Crystal record: Al7Mn2 (C2/m)

This crystal was modelled from Ti7Mn2 (C2/m; itself a constructed crystal) by replacing Ti by Al.

Method
VASP relaxed the cell in r2SCAN, with PBE PAW potentials (Al, Mn_pv), a 500 eV cutoff, Gaussian smearing of 0.1 eV. A copy was also relaxed with PBEsol (VASP) and the machine-learned potential PET-OMat-S.

Computing times, on virtual CPUs of a shared AMD EPYC server
Method | k-points | One run
r2SCAN (VASP) | 11×11×4 | 3.8 min on 12 CPUs
PBEsol (VASP) | 11×11×4 | 2.7 min on 6 CPUs
PET-OMat-S | n/a | under 1 s on 1 CPU
One run is the wall time to compute the 9-atom cell from scratch, at fixed geometry with those k-points, plus any analysis of its bands, orbitals and charges, which differs between methods.

The cell's proportions changed by 41% as it relaxed. r2SCAN tends to overstate a metal's moments. The formation energy's elemental references include antiferromagnetic fcc Mn. The density of states is a broadened average over interpolated bands, and can be 20% or more from the value at the Fermi level itself. The spins were started parallel, and another order may lie lower.

Properties
Property | r2SCAN | PBEsol | PET-OMat-S
Formation energy (eV/atom) | −0.167 | −0.159 | −0.185
Spin moment per atom (μB) | 0.47 | 0.33 | n/a
Volume per atom (Å³) | 14.29 | 13.97 | 14.38
Bulk modulus (GPa) | n/a | n/a | 110
Density of states at E_F (states/eV per atom) | 0.37 | 0.40 | n/a

It has no band gap in r2SCAN, and the states at the Fermi level are mainly Mn d.

Stability
At 0 K, PET-OMat-S finds no imaginary vibration in a supercell of 72 atoms.

Structure
data_Al7Mn2
_symmetry_space_group_name_H-M 'C2/m'
_symmetry_Int_Tables_number 12
_cell_length_a 8.745
_cell_length_b 3.76
_cell_length_c 8.284
_cell_angle_alpha 90
_cell_angle_beta 109.15
_cell_angle_gamma 90
loop_
_atom_site_label
_atom_site_fract_x
_atom_site_fract_y
_atom_site_fract_z
Al1 0 0 0
Al2 0.0068 0 0.6736
Al3 0.3289 0 0.1109
Al4 0.3264 0 0.4439
Mn1 0.66 0 0.2212